Relaxed surfaces of CaSr4O5 (R-3m)

Miller indices refer to the conventional cell with roughly a = 3.6 Å, c = 44.1 Å. A slab's termination, or an adsorbate's site, needn't be the most stable one. Unless it was free, the lattice is the bulk crystal's, which may come from another functional.

A (1 0 -1 10) slab (3 Ca, 15 O and 12 Sr atoms), relaxed in r2SCAN:
30
Lattice="3.5961 0 0 0 18.0007 0 0 0 20.6386" pbc="T T F"
Sr 1.798 1.773 7.712
O 0 3.606 7.79
Sr 1.798 5.439 7.761
O 0 7.273 7.834
Sr 1.798 9.107 7.797
Sr 1.798 16.101 7.77
O 0 17.94 7.766
O 0 10.945 7.915
Ca 1.798 12.642 8
O 0 14.293 7.961
O 1.798 1.755 10.275
Sr 0 3.58 10.298
O 1.798 5.408 10.319
Sr 0 7.237 10.34
O 1.798 12.719 10.349
Ca 0 14.409 10.319
O 1.798 16.099 10.289
Sr 0 17.945 10.257
O 1.798 9.062 10.364
Sr 0 10.873 10.382
Ca 1.798 16.175 12.638
O 0 14.525 12.677
O 0 17.872 12.723
Sr 1.798 1.71 12.841
O 0 3.544 12.805
O 0 7.211 12.849
Sr 1.798 5.378 12.878
Sr 1.798 9.044 12.926
O 0 10.877 12.872
Sr 1.798 12.717 12.869

A (1 0 -1 10) slab with F added as an adsorbate (6 Ca, 1 F, 30 O and 24 Sr atoms, net moment 1 μB), relaxed in r2SCAN with the first 40 atoms held:
61
Lattice="7.1921 0 0 0 18.0007 0 0 0 20.6386" pbc="T T F"
Sr 1.798 1.773 6.462
Sr 5.394 1.773 6.462
O 0 3.606 6.54
O 3.596 3.606 6.54
Sr 1.798 5.439 6.511
Sr 5.394 5.439 6.511
Sr 1.798 9.107 6.547
Sr 5.394 9.107 6.547
Sr 1.798 16.101 6.52
Sr 5.394 16.101 6.52
O 0 17.94 6.516
O 3.596 17.94 6.516
O 0 7.273 6.584
O 3.596 7.273 6.584
O 0 10.945 6.665
O 3.596 10.945 6.665
O 0 14.293 6.711
O 3.596 14.293 6.711
Ca 1.798 12.642 6.75
Ca 5.394 12.642 6.75
O 1.798 1.755 9.025
O 5.394 1.755 9.025
Sr 0 3.58 9.048
Sr 3.596 3.58 9.048
O 1.798 16.099 9.039
O 5.394 16.099 9.039
Sr 0 17.945 9.007
Sr 3.596 17.945 9.007
O 1.798 5.408 9.069
O 5.394 5.408 9.069
Sr 0 7.237 9.09
Sr 3.596 7.237 9.09
O 1.798 9.062 9.114
O 5.394 9.062 9.114
Sr 0 10.873 9.132
Sr 3.596 10.873 9.132
O 1.798 12.719 9.099
O 5.394 12.719 9.099
Ca 0 14.409 9.069
Ca 3.596 14.409 9.069
O 0 14.653 11.324
Ca 1.813 16.181 11.394
Ca 5.38 16.181 11.394
O 0 10.731 11.49
O 3.596 14.555 11.456
O 0 17.911 11.472
O 3.597 17.894 11.469
Sr 1.796 1.712 11.599
Sr 5.396 1.712 11.599
O 0 3.542 11.554
O 3.596 3.542 11.554
Sr 1.797 5.368 11.632
Sr 5.396 5.368 11.632
O 0 7.181 11.598
O 3.597 7.186 11.589
O 3.596 10.84 11.65
Sr 1.816 9.019 11.683
Sr 5.377 9.018 11.682
Sr 1.741 12.728 11.813
Sr 5.45 12.728 11.813
F 7.19 12.741 13.463

A (1 0 -1 10) slab with F added as an adsorbate (6 Ca, 1 F, 30 O and 24 Sr atoms, net moment 1 μB), relaxed in r2SCAN with the first 40 atoms held:
61
Lattice="7.1921 0 0 0 18.0007 0 0 0 20.6386" pbc="T T F"
Sr 1.798 1.773 6.462
Sr 5.394 1.773 6.462
O 0 3.606 6.54
O 3.596 3.606 6.54
Sr 1.798 5.439 6.511
Sr 5.394 5.439 6.511
Sr 1.798 9.107 6.547
Sr 5.394 9.107 6.547
Sr 1.798 16.101 6.52
Sr 5.394 16.101 6.52
O 0 17.94 6.516
O 3.596 17.94 6.516
O 0 7.273 6.584
O 3.596 7.273 6.584
O 0 10.945 6.665
O 3.596 10.945 6.665
O 0 14.293 6.711
O 3.596 14.293 6.711
Ca 1.798 12.642 6.75
Ca 5.394 12.642 6.75
O 1.798 1.755 9.025
O 5.394 1.755 9.025
Sr 0 3.58 9.048
Sr 3.596 3.58 9.048
O 1.798 16.099 9.039
O 5.394 16.099 9.039
Sr 0 17.945 9.007
Sr 3.596 17.945 9.007
O 1.798 5.408 9.069
O 5.394 5.408 9.069
Sr 0 7.237 9.09
Sr 3.596 7.237 9.09
O 1.798 9.062 9.114
O 5.394 9.062 9.114
Sr 0 10.873 9.132
Sr 3.596 10.873 9.132
O 1.798 12.719 9.099
O 5.394 12.719 9.099
Ca 0 14.409 9.069
Ca 3.596 14.409 9.069
O 0.078 3.542 11.419
O 0.002 14.525 11.425
O 3.594 14.525 11.424
Ca 1.792 16.157 11.391
Ca 5.4 16.183 11.39
O 3.49 3.542 11.494
O 0.003 17.879 11.481
O 3.597 17.877 11.492
Sr 1.851 1.638 11.613
Sr 1.851 5.447 11.646
O 0.003 7.204 11.606
O 3.596 7.209 11.618
O 0.001 10.876 11.621
O 3.595 10.875 11.62
Sr 1.799 12.714 11.62
Sr 5.393 12.717 11.62
Sr 5.362 1.732 11.742
Sr 5.399 9.036 11.677
Sr 1.794 9.06 11.684
Sr 5.364 5.351 11.779
F 5.998 3.523 13.309

A (1 0 -1 10) slab with F added as an adsorbate (6 Ca, 1 F, 30 O and 24 Sr atoms, net moment 1 μB), relaxed in r2SCAN with the first 40 atoms held:
61
Lattice="7.1921 0 0 0 18.0007 0 0 0 20.6386" pbc="T T F"
Sr 1.798 1.773 6.462
Sr 5.394 1.773 6.462
O 0 3.606 6.54
O 3.596 3.606 6.54
Sr 1.798 5.439 6.511
Sr 5.394 5.439 6.511
Sr 1.798 9.107 6.547
Sr 5.394 9.107 6.547
Sr 1.798 16.101 6.52
Sr 5.394 16.101 6.52
O 0 17.94 6.516
O 3.596 17.94 6.516
O 0 7.273 6.584
O 3.596 7.273 6.584
O 0 10.945 6.665
O 3.596 10.945 6.665
O 0 14.293 6.711
O 3.596 14.293 6.711
Ca 1.798 12.642 6.75
Ca 5.394 12.642 6.75
O 1.798 1.755 9.025
O 5.394 1.755 9.025
Sr 0 3.58 9.048
Sr 3.596 3.58 9.048
O 1.798 16.099 9.039
O 5.394 16.099 9.039
Sr 0 17.945 9.007
Sr 3.596 17.945 9.007
O 1.798 5.408 9.069
O 5.394 5.408 9.069
Sr 0 7.237 9.09
Sr 3.596 7.237 9.09
O 1.798 9.062 9.114
O 5.394 9.062 9.114
Sr 0 10.873 9.132
Sr 3.596 10.873 9.132
O 1.798 12.719 9.099
O 5.394 12.719 9.099
Ca 0 14.409 9.069
Ca 3.596 14.409 9.069
O 3.735 14.514 11.325
O 7.053 14.514 11.326
Ca 5.394 16.196 11.391
O 3.602 17.89 11.486
O 7.186 17.89 11.486
Sr 1.798 1.702 11.598
Sr 5.394 1.713 11.607
O 0 3.548 11.554
O 3.596 3.548 11.554
Sr 1.798 5.381 11.633
Sr 5.394 5.377 11.632
O 3.598 7.207 11.597
O 7.19 7.207 11.597
O 3.598 10.864 11.634
O 7.19 10.864 11.634
Sr 5.394 12.676 11.637
Ca 1.798 16.141 11.596
Sr 5.394 9.035 11.686
Sr 1.798 9.066 11.682
Sr 1.798 12.803 11.788
F 1.797 14.682 13.289

A (1 0 -1 10) slab with F added as an adsorbate (6 Ca, 1 F, 30 O and 24 Sr atoms, net moment 1 μB), relaxed in r2SCAN with the first 40 atoms held:
61
Lattice="7.1921 0 0 0 18.0007 0 0 0 20.6386" pbc="T T F"
Sr 1.798 1.773 6.462
Sr 5.394 1.773 6.462
O 0 3.606 6.54
O 3.596 3.606 6.54
Sr 1.798 5.439 6.511
Sr 5.394 5.439 6.511
Sr 1.798 9.107 6.547
Sr 5.394 9.107 6.547
Sr 1.798 16.101 6.52
Sr 5.394 16.101 6.52
O 0 17.94 6.516
O 3.596 17.94 6.516
O 0 7.273 6.584
O 3.596 7.273 6.584
O 0 10.945 6.665
O 3.596 10.945 6.665
O 0 14.293 6.711
O 3.596 14.293 6.711
Ca 1.798 12.642 6.75
Ca 5.394 12.642 6.75
O 1.798 1.755 9.025
O 5.394 1.755 9.025
Sr 0 3.58 9.048
Sr 3.596 3.58 9.048
O 1.798 16.099 9.039
O 5.394 16.099 9.039
Sr 0 17.945 9.007
Sr 3.596 17.945 9.007
O 1.798 5.408 9.069
O 5.394 5.408 9.069
Sr 0 7.237 9.09
Sr 3.596 7.237 9.09
O 1.798 9.062 9.114
O 5.394 9.062 9.114
Sr 0 10.873 9.132
Sr 3.596 10.873 9.132
O 1.798 12.719 9.099
O 5.394 12.719 9.099
Ca 0 14.409 9.069
Ca 3.596 14.409 9.069
O 0.001 17.999 11.347
O 0.001 14.43 11.352
O 3.596 14.529 11.463
Ca 1.772 16.122 11.519
Ca 5.414 16.123 11.519
O 3.597 17.927 11.499
Sr 1.852 1.771 11.62
Sr 5.341 1.771 11.62
O 0 3.538 11.561
O 3.596 3.553 11.561
Sr 1.794 5.404 11.629
Sr 5.399 5.404 11.629
O 0 7.198 11.598
O 3.596 7.196 11.599
O 0 10.848 11.622
O 3.596 10.851 11.617
Sr 1.793 12.703 11.615
Sr 5.4 12.702 11.615
Sr 1.799 9.049 11.678
Sr 5.394 9.049 11.678
F 7.187 16.708 13.068
